Relaxed crystal structures

KNaNpO3 (Pmma), relaxed in r2SCAN:
{"group": "Pmma", "cell": {"a": 10.38, "b": 6.988, "c": 6.272}, "sites": [["K", "4i", 0.0795, 0, 0.2361], ["Na", "4k", 0.25, 0.2599, 0.6425], ["Np", "4j", 0.0802, 0.5, 0.246], ["O", "4g", 0, 0.3096, 0], ["O", "4h", 0, 0.3084, 0.5], ["O", "4k", 0.25, 0.3099, 0.2814]]}

KNaNpO3 (C2/m), relaxed in r2SCAN:
{"group": "C2/m", "cell": {"a": 6.123, "b": 10.484, "c": 6.235, "beta": 107.07}, "sites": [["Np", "4g", 0, 0.1669, 0], ["Na", "2b", 0, 0.5, 0], ["Na", "2c", 0, 0, 0.5], ["K", "4h", 0, 0.6534, 0.5], ["O", "4i", 0.1798, 0, 0.2106], ["O", "8j", 0.2447, 0.3194, 0.1952]]}

K3NaNp2O6 (C2/m), relaxed in r2SCAN:
{"group": "C2/m", "cell": {"a": 6.1, "b": 10.565, "c": 6.504, "beta": 108.12}, "sites": [["Np", "4g", 0, 0.1672, 0], ["Na", "2b", 0, 0.5, 0], ["K", "2c", 0, 0, 0.5], ["K", "4h", 0, 0.6549, 0.5], ["O", "4i", 0.1968, 0, 0.19], ["O", "8j", 0.2498, 0.315, 0.1939]]}

KNaNpO3 (P-1), relaxed in r2SCAN:
{"group": "P-1", "cell": {"a": 6.059, "b": 6.067, "c": 18.199, "alpha": 90.18, "beta": 99.43, "gamma": 120.05}, "sites": [["Na", "1a", 0, 0, 0], ["Na", "2i", 0.8979, 0.1188, 0.3468], ["Na", "1g", 0, 0.5, 0.5], ["Na", "2i", 0.3138, 0.1567, 0.4999], ["Np", "2i", 0.333, 0.6657, 0], ["Np", "2i", 0.2325, 0.7846, 0.3472], ["Np", "2i", 0.5652, 0.4518, 0.3473], ["K", "2i", 0.4495, 0.0592, 0.1735], ["K", "2i", 0.1048, 0.3697, 0.1736], ["K", "2i", 0.7942, 0.7486, 0.1737], ["O", "2i", 0.6789, 0.0227, 0.0661], ["O", "2i", 0.0454, 0.6538, 0.0676], ["O", "2i", 0.4142, 0.392, 0.0675], ["O", "2i", 0.2197, 0.0953, 0.2809], ["O", "2i", 0.8536, 0.4645, 0.2799], ["O", "2i", 0.4856, 0.7269, 0.2797], ["O", "2i", 0.5759, 0.1405, 0.4132], ["O", "2i", 0.9441, 0.7748, 0.4155], ["O", "2i", 0.3103, 0.5082, 0.4135]]}

KNaNpO3 (C2/m), relaxed in r2SCAN:
{"group": "C2/m", "cell": {"a": 6.06, "b": 10.48, "c": 17.971, "beta": 96.59}, "sites": [["K", "4i", 0.2468, 0, 0.6736], ["K", "8j", 0.2152, 0.3439, 0.6735], ["Na", "2a", 0, 0, 0], ["Na", "2d", 0, 0.5, 0.5], ["Na", "4g", 0, 0.3427, 0], ["Na", "4i", 0.3812, 0, 0.1522], ["Np", "4h", 0, 0.1667, 0.5], ["Np", "8j", 0.1179, 0.167, 0.847], ["O", "4i", 0.0353, 0, 0.2202], ["O", "4i", 0.1085, 0, 0.4327], ["O", "4i", 0.2756, 0, 0.9153], ["O", "8j", 0.0896, 0.3158, 0.2203], ["O", "8j", 0.1614, 0.3158, 0.4327], ["O", "8j", 0.1766, 0.1832, 0.0867]]}
